Relaxed structures: Pm-3m BaNbO3(100) on C2/m TiO(20-1)

3 cells of BaNbO3(100) on 2 of TiO(20-1), with [010] along [010]; the film is strained by +2.3% and +1.0% in the plane and −0.7% along its normal. The learned potential PET-MAD placed the film on the substrate, for up to three pairs of terminations. DFT then relaxed up to 6 Å on each side of the interface, with the rest of the substrate held and the rest of the film rigid, and the same atoms of each slab alone.

The interface (9 Ba, 9 Nb, 57 O and 30 Ti atoms), relaxed in r2SCAN+rVV10:
105
Lattice="4.1283 0 0 0 12.5443 0 0 0 35.84" pbc="T T F"
O 4.122 0.028 6.69
O 2.061 1.86 6.701
O 4.119 4.126 6.72
O 2.058 6.3 6.69
O 4.125 8.132 6.701
O 2.055 10.398 6.72
Ti 4.122 2.164 6.831
Ti 4.124 6.035 6.796
Ti 2.058 8.437 6.831
Ti 2.06 12.308 6.796
Ti 2.06 2.054 8.76
Ti 4.126 4.051 8.763
Ti 2.061 6.241 8.776
O 4.125 6.194 8.765
Ti 4.124 8.326 8.76
Ti 2.062 10.323 8.763
O 2.061 12.466 8.765
Ti 4.125 12.513 8.776
O 2.061 4.139 8.85
O 4.125 10.411 8.85
Ti 4.125 1.941 10.726
Ti 2.061 8.213 10.726
O 2.061 2.069 10.841
O 0 4.072 10.847
O 2.058 6.206 10.849
O 4.125 8.341 10.841
O 2.064 10.344 10.847
O 4.122 12.478 10.849
Ti 2.064 4.197 10.957
Ti 0 10.469 10.957
O 4.127 2.009 12.823
O 2.063 8.294 12.829
Ti 2.063 2.093 12.895
Ti 4.128 4.13 12.89
Ti 2.063 6.174 12.864
Ti 4.127 8.373 12.905
Ti 2.064 10.408 12.889
Ti 4.127 12.424 12.856
O 4.127 6.247 12.975
O 2.063 12.517 12.97
Ti 2.063 4.036 14.731
Ti 4.127 10.315 14.787
O 2.064 2.071 14.943
O 4.127 8.343 14.943
O 2.063 10.541 14.946
O 4.127 12.438 14.938
O 4.128 4.26 14.958
O 2.063 6.136 14.954
Ti 2.063 0.114 15.075
Ti 4.128 6.379 15.107
O 2.066 4.151 16.851
O 2.063 8.419 16.906
O 4.128 10.45 16.904
Ti 0 0.065 17.007
Ti 2.064 2.039 17.021
O 0 2.106 16.986
Ti 0.001 4.146 17.044
Ti 0 8.346 16.988
Ti 2.063 10.538 17.025
Ti 2.062 6.306 17.06
Nb 2.064 0 18.923
Nb 2.063 4.222 19.045
O 0 12.538 19.048
O 2.064 2.109 19.064
O 4.127 4.181 19.098
O 2.063 6.273 19.129
Nb 2.063 8.32 19.053
O 4.127 8.376 19.079
O 2.063 10.433 19.055
Ba 0 2.051 20.981
Ba 4.128 10.486 20.986
O 2.063 4.189 21.1
Ba 4.128 6.265 21.061
O 2.063 8.345 21.114
O 2.064 12.531 21.111
O 2.063 2.077 23.112
Nb 2.063 4.162 23.102
O 4.128 4.166 23.116
O 2.063 6.26 23.119
Nb 2.063 8.358 23.103
O 4.128 8.351 23.123
O 2.063 10.444 23.116
Nb 2.063 12.532 23.083
O 4.128 12.531 23.121
Ba 4.127 2.074 25.094
O 2.064 4.168 25.138
Ba 4.127 6.256 25.094
O 2.064 8.35 25.138
Ba 4.127 10.437 25.094
O 2.064 12.531 25.138
O 2.067 2.076 27.172
O 0.001 4.168 27.166
Nb 2.066 4.167 27.176
O 2.067 6.257 27.172
O 0.001 8.349 27.166
Nb 2.066 8.349 27.176
O 2.067 10.439 27.172
O 0.001 12.531 27.166
Nb 2.066 12.53 27.176
Ba 0.008 2.077 29.034
Ba 0.008 6.259 29.034
Ba 0.008 10.44 29.034
O 2.061 4.164 29.159
O 2.061 8.345 29.159
O 2.061 12.526 29.159

The strained slab of Pm-3m BaNbO3(100) alone (9 Ba, 9 Nb and 27 O atoms), relaxed in r2SCAN+rVV10:
45
Lattice="4.1283 0 0 0 12.5443 0 0 0 24" pbc="T T F"
O 2.062 2.038 6.987
Nb 2.062 4.127 7.042
O 4.125 4.128 6.966
O 2.062 6.219 6.987
Nb 2.061 8.309 7.043
O 4.125 8.309 6.966
O 2.061 10.401 6.987
Nb 2.061 12.49 7.043
O 4.125 12.491 6.966
Ba 4.125 2.037 8.864
O 2.061 4.128 8.946
Ba 4.125 6.218 8.864
O 2.061 8.309 8.946
Ba 4.125 10.4 8.864
O 2.061 12.491 8.946
O 2.061 2.037 10.984
Nb 2.061 4.128 10.98
O 4.125 4.128 10.986
O 2.061 6.218 10.984
Nb 2.061 8.309 10.98
O 4.125 8.309 10.986
O 2.061 10.4 10.984
Nb 2.061 12.49 10.98
O 4.125 12.49 10.986
Ba 4.124 2.035 12.976
O 2.061 4.129 13.02
Ba 4.124 6.217 12.976
O 2.061 8.31 13.02
Ba 4.124 10.398 12.976
O 2.061 12.492 13.02
O 4.126 4.129 15.048
O 4.126 8.31 15.048
O 4.126 12.492 15.048
O 2.064 2.037 15.054
Nb 2.062 4.128 15.058
O 2.064 6.218 15.054
Nb 2.062 8.31 15.058
O 2.064 10.4 15.054
Nb 2.062 12.491 15.058
Ba 0.005 2.038 16.916
Ba 0.005 6.22 16.916
Ba 0.005 10.401 16.916
O 2.057 4.125 17.041
O 2.057 8.306 17.041
O 2.057 12.487 17.041

The interface (9 Ba, 9 Nb, 57 O and 30 Ti atoms), relaxed in r2SCAN+rVV10:
105
Lattice="4.1283 0 0 0 12.5443 0 0 0 35.84" pbc="T T F"
O 2.057 4.112 6.546
O 4.121 10.384 6.546
O 4.12 1.949 6.564
O 2.055 8.221 6.564
Ti 2.053 2.026 6.892
Ti 2.052 6.131 6.875
Ti 4.117 8.298 6.892
Ti 4.116 12.403 6.875
Ti 4.121 4.067 6.953
Ti 2.057 10.34 6.953
Ti 4.124 6.106 8.747
Ti 2.06 12.378 8.747
Ti 0 2.046 8.795
Ti 2.064 8.319 8.795
O 2.064 1.974 8.89
O 4.118 4.082 8.885
O 2.059 6.196 8.885
O 0 8.246 8.89
O 2.054 10.354 8.885
O 4.123 12.468 8.885
Ti 2.058 1.984 10.931
Ti 0.001 4.036 10.911
O 0.001 6.154 10.879
Ti 2.066 6.209 10.945
Ti 4.122 8.256 10.931
Ti 2.065 10.308 10.911
O 2.065 12.426 10.879
Ti 0.002 12.481 10.945
O 2.063 4.091 11
O 4.127 10.364 11
Ti 4.126 1.904 12.82
Ti 2.062 8.178 12.848
O 2.062 2.079 12.961
O 4.127 4.042 12.97
O 2.062 6.194 12.969
O 4.126 8.351 12.98
O 2.063 10.308 12.962
O 4.127 12.469 12.978
Ti 2.062 4.2 13.124
Ti 4.127 10.484 13.126
O 4.127 2.016 14.938
Ti 2.062 2.133 15.024
Ti 4.126 4.114 15.021
Ti 2.062 6.164 14.988
O 2.063 8.298 14.969
Ti 4.127 8.408 15.039
Ti 2.063 10.405 15.029
Ti 4.127 12.419 15
O 2.063 12.525 15.137
O 4.126 6.233 15.17
O 2.062 6.102 17.038
O 0.001 12.463 17.047
O 2.063 2.045 17.06
Ti 2.062 3.984 17.059
O 4.126 4.216 17.072
O 4.127 8.351 17.054
Ti 4.127 10.342 17.108
O 2.063 10.609 17.052
Ti 2.067 0.179 17.248
Ti 4.126 6.381 17.28
O 2.061 4.019 19.196
Nb 4.125 3.959 19.211
O 4.125 6.14 19.244
Nb 4.125 8.28 19.172
O 4.125 10.399 19.185
Nb 4.123 12.525 19.198
O 4.125 2.001 19.3
O 2.061 8.268 19.263
O 2.059 12.517 19.279
Ba 2.061 6.186 21.136
Ba 2.06 10.337 21.129
Ba 2.061 1.983 21.22
O 4.125 4.062 21.21
O 4.125 8.268 21.225
O 4.123 12.444 21.238
O 2.061 4.079 23.249
Nb 4.125 4.076 23.243
O 4.125 6.174 23.244
O 2.061 8.254 23.249
Nb 4.125 8.259 23.226
Nb 4.125 12.437 23.242
O 4.125 1.989 23.257
O 4.125 10.336 23.252
O 2.061 12.437 23.265
Ba 2.06 1.982 25.233
Ba 2.06 6.163 25.233
Ba 2.06 10.345 25.233
O 4.126 4.075 25.278
O 4.126 8.257 25.278
O 4.126 12.438 25.278
O 0 1.983 27.311
O 2.062 4.075 27.306
Nb 4.127 4.075 27.315
O 0 6.165 27.311
O 2.062 8.257 27.306
Nb 4.127 8.256 27.315
O 0 10.346 27.311
O 2.062 12.438 27.306
Nb 4.127 12.438 27.315
Ba 2.069 1.985 29.174
Ba 2.069 6.166 29.174
Ba 2.069 10.348 29.174
O 4.122 4.071 29.298
O 4.122 8.252 29.298
O 4.122 12.434 29.298
